Relaxed crystal structures

CuHg2GaTe4 (I-42m), relaxed in r2SCAN+rVV10:
{"group": "I-42m", "cell": {"a": 6.214, "c": 12.686}, "sites": [["Cu", "2a", 0, 0, 0], ["Ga", "2b", 0, 0, 0.5], ["Hg", "4d", 0, 0.5, 0.25], ["Te", "8i", 0.245, 0.245, 0.1117]]}

CuHg2GaTe4 (I-4), relaxed in r2SCAN+rVV10:
{"group": "I-4", "cell": {"a": 6.288, "c": 12.35}, "sites": [["Cu", "2a", 0, 0, 0], ["Hg", "2b", 0, 0, 0.5], ["Hg", "2c", 0, 0.5, 0.25], ["Ga", "2d", 0, 0.5, 0.75], ["Te", "8g", 0.2179, 0.2454, 0.8784]]}

CuHg2GaTe4 (P-42m), relaxed in r2SCAN+rVV10:
{"group": "P-42m", "cell": {"a": 6.209, "c": 6.353}, "sites": [["Cu", "1a", 0, 0, 0], ["Ga", "1d", 0.5, 0.5, 0], ["Hg", "2f", 0.5, 0, 0.5], ["Te", "4n", 0.2439, 0.2439, 0.2233]]}

CuHg2GaTe4 (Pmn21), relaxed in r2SCAN+rVV10:
{"group": "Pmn2_1", "cell": {"a": 8.741, "b": 7.685, "c": 7.283}, "sites": [["Hg", "4b", 0.2528, 0.3277, 0], ["Cu", "2a", 0, 0.8416, -0.0089], ["Ga", "2a", 0, 0.1674, 0.4926], ["Te", "4b", 0.2564, 0.3202, 0.3868], ["Te", "2a", 0, 0.8556, 0.3439], ["Te", "2a", 0, 0.1468, 0.8538]]}

CuHg3GaTe5 (C2221), relaxed in r2SCAN+rVV10:
{"group": "C222_1", "cell": {"a": 6.266, "b": 32.003, "c": 6.267}, "sites": [["Hg", "4b", 0, 0.7506, 0.25], ["Hg", "4b", 0, 0.9475, 0.25], ["Hg", "4b", 0, 0.5552, 0.25], ["Cu", "4b", 0, 0.3478, 0.25], ["Ga", "4b", 0, 0.1517, 0.25], ["Te", "8c", 0.2556, 0.8042, 0.003], ["Te", "8c", 0.7468, 0.8919, 0.0079], ["Te", "4a", 0.2561, 0, 0]]}

CuHg2CdGaTe5 (C2221), relaxed in r2SCAN+rVV10:
{"group": "C222_1", "cell": {"a": 6.267, "b": 31.96, "c": 6.267}, "sites": [["Hg", "4b", 0, 0.7506, 0.25], ["Cd", "4b", 0, 0.9475, 0.25], ["Hg", "4b", 0, 0.5552, 0.25], ["Cu", "4b", 0, 0.3479, 0.25], ["Ga", "4b", 0, 0.1518, 0.25], ["Te", "8c", 0.2555, 0.8043, 0.0029], ["Te", "8c", 0.7479, 0.892, 0.008], ["Te", "4a", 0.2545, 0, 0]]}

CuMgHg2GaTe5 (C2221), relaxed in r2SCAN+rVV10:
{"group": "C222_1", "cell": {"a": 6.238, "b": 31.944, "c": 6.251}, "sites": [["Hg", "4b", 0, 0.7511, 0.25], ["Mg", "4b", 0, 0.9479, 0.25], ["Hg", "4b", 0, 0.5547, 0.25], ["Cu", "4b", 0, 0.3487, 0.25], ["Ga", "4b", 0, 0.1515, 0.25], ["Te", "8c", 0.2569, 0.8045, 0.0022], ["Te", "8c", 0.7511, 0.8929, 0.01], ["Te", "4a", 0.2475, 0, 0]]}

Cu3Mg4Hg4Ga3Te14 (C222), relaxed in r2SCAN:
{"group": "C222", "cell": {"a": 6.277, "b": 44.597, "c": 6.277}, "sites": [["Cu", "2a", 0, 0, 0], ["Ga", "2c", 0.5, 0, 0.5], ["Mg", "4g", 0, 0.5699, 0], ["Mg", "4h", 0, 0.0698, 0.5], ["Ga", "4g", 0, 0.1406, 0], ["Cu", "4h", 0, 0.639, 0.5], ["Hg", "4g", 0, 0.7115, 0], ["Hg", "4h", 0, 0.2104, 0.5], ["Te", "8l", 0.2479, 0.0322, 0.2477], ["Te", "8l", 0.2506, 0.1075, 0.7489], ["Te", "8l", 0.2576, 0.1716, 0.2552], ["Te", "4k", 0.25, 0.25, 0.7463]]}

CuMgHg2GaTe5 (C2), relaxed in r2SCAN:
{"group": "C2", "cell": {"a": 6.294, "b": 31.96, "c": 6.308, "beta": 89.89}, "sites": [["Mg", "2a", 0, 0.0011, 0], ["Mg", "2b", 0, 0.5, 0.5], ["Hg", "2a", 0, 0.6077, 0], ["Hg", "2b", 0, 0.1061, 0.5], ["Hg", "2a", 0, 0.2139, 0], ["Hg", "2b", 0, 0.7165, 0.5], ["Cu", "2a", 0, 0.8148, 0], ["Ga", "2b", 0, 0.3133, 0.5], ["Cu", "2a", 0, 0.4031, 0], ["Ga", "2b", 0, 0.9033, 0.5], ["Te", "4c", 0.2531, 0.052, 0.2486], ["Te", "4c", 0.2514, 0.1608, 0.7468], ["Te", "4c", 0.2528, 0.2698, 0.2411], ["Te", "4c", 0.2494, 0.3585, 0.7589], ["Te", "4c", 0.2489, 0.4478, 0.245]]}

Cu2Mg2Hg3CdGa2Te10 (C2), relaxed in r2SCAN:
{"group": "C2", "cell": {"a": 6.3, "b": 31.975, "c": 6.299, "beta": 90.04}, "sites": [["Mg", "2a", 0, 0.7503, 0], ["Mg", "2b", 0, 0.2499, 0.5], ["Cd", "2a", 0, 0.9468, 0], ["Hg", "2b", 0, 0.0535, 0.5], ["Hg", "2a", 0, 0.5551, 0], ["Hg", "2b", 0, 0.4451, 0.5], ["Cu", "2a", 0, 0.346, 0], ["Cu", "2b", 0, 0.6542, 0.5], ["Ga", "2a", 0, 0.1519, 0], ["Ga", "2b", 0, 0.8481, 0.5], ["Te", "4c", 0.2511, 0.8023, 0.7502], ["Te", "4c", 0.251, 0.1978, 0.7499], ["Te", "4c", 0.7463, 0.8913, 0.7578], ["Te", "4c", 0.7451, 0.1089, 0.7424], ["Te", "4c", 0.2534, 0, 0.7506]]}

Cu2Mg2Hg3CdGa2Te10 (C2), relaxed in r2SCAN+rVV10:
{"group": "C2", "cell": {"a": 6.259, "b": 31.833, "c": 6.259, "beta": 90.03}, "sites": [["Mg", "2a", 0, 0.7503, 0], ["Mg", "2b", 0, 0.2498, 0.5], ["Cd", "2a", 0, 0.947, 0], ["Hg", "2b", 0, 0.0531, 0.5], ["Hg", "2a", 0, 0.5553, 0], ["Hg", "2b", 0, 0.4448, 0.5], ["Cu", "2a", 0, 0.346, 0], ["Cu", "2b", 0, 0.6541, 0.5], ["Ga", "2a", 0, 0.1516, 0], ["Ga", "2b", 0, 0.8483, 0.5], ["Te", "4c", 0.2515, 0.8024, 0.7501], ["Te", "4c", 0.2514, 0.1975, 0.7501], ["Te", "4c", 0.7462, 0.8914, 0.7588], ["Te", "4c", 0.7451, 0.1087, 0.7412], ["Te", "4c", 0.2545, -0.0001, 0.7508]]}

Cu2Mg2Hg3CdGa2Te10 (C2), relaxed in r2SCAN+rVV10:
{"group": "C2", "cell": {"a": 18.937, "b": 31.279, "c": 6.301, "beta": 90}, "sites": [["Cd", "2a", 0, 0.0001, 0], ["Hg", "2b", 0, 0.5, 0.5], ["Cu", "4c", 0.1658, 0.0001, 0.4998], ["Ga", "4c", 0.334, 0.0002, -0.0003], ["Ga", "2b", 0, 0.1004, 0.5], ["Ga", "2b", 0, 0.8998, 0.5], ["Cu", "2a", 0, 0.6, 0], ["Cu", "2a", 0, 0.4002, 0], ["Cu", "2a", 0, 0.1996, 0], ["Cu", "2a", 0, 0.7997, 0], ["Ga", "2b", 0, 0.6994, 0.5], ["Ga", "2b", 0, 0.3005, 0.5], ["Hg", "4c", 0.1647, 0.098, -0.0046], ["Hg", "4c", 0.1641, 0.902, 0.0056], ["Hg", "4c", 0.3327, 0.0978, 0.5021], ["Hg", "4c", 0.3325, 0.9026, 0.4973], ["Mg", "4c", 0.1623, 0.2003, 0.5031], ["Mg", "4c", 0.1614, 0.7994, 0.4971], ["Mg", "4c", 0.3395, 0.1991, -0.0022], ["Cd", "4c", 0.3396, 0.8008, 0.002], ["Te", "4c", 0.0846, 0.0491, 0.2824], ["Te", "4c", 0.2477, 0.0429, 0.7461], ["Te", "4c", 0.4181, 0.0513, 0.2177], ["Te", "4c", 0.0845, 0.9511, 0.7175], ["Te", "4c", 0.2476, 0.9573, 0.2524], ["Te", "4c", 0.418, 0.9489, 0.7828], ["Te", "4c", 0.0741, 0.1505, 0.7551], ["Te", "4c", 0.2492, 0.152, 0.2474], ["Te", "4c", 0.4266, 0.1477, 0.7496], ["Te", "4c", 0.0736, 0.8493, 0.2448], ["Te", "4c", 0.248, 0.8488, 0.7487], ["Te", "4c", 0.4271, 0.8528, 0.2523], ["Te", "4c", 0.0731, 0.2488, 0.249], ["Te", "4c", 0.2512, 0.2493, 0.7518], ["Te", "4c", 0.426, 0.2502, 0.2468]]}
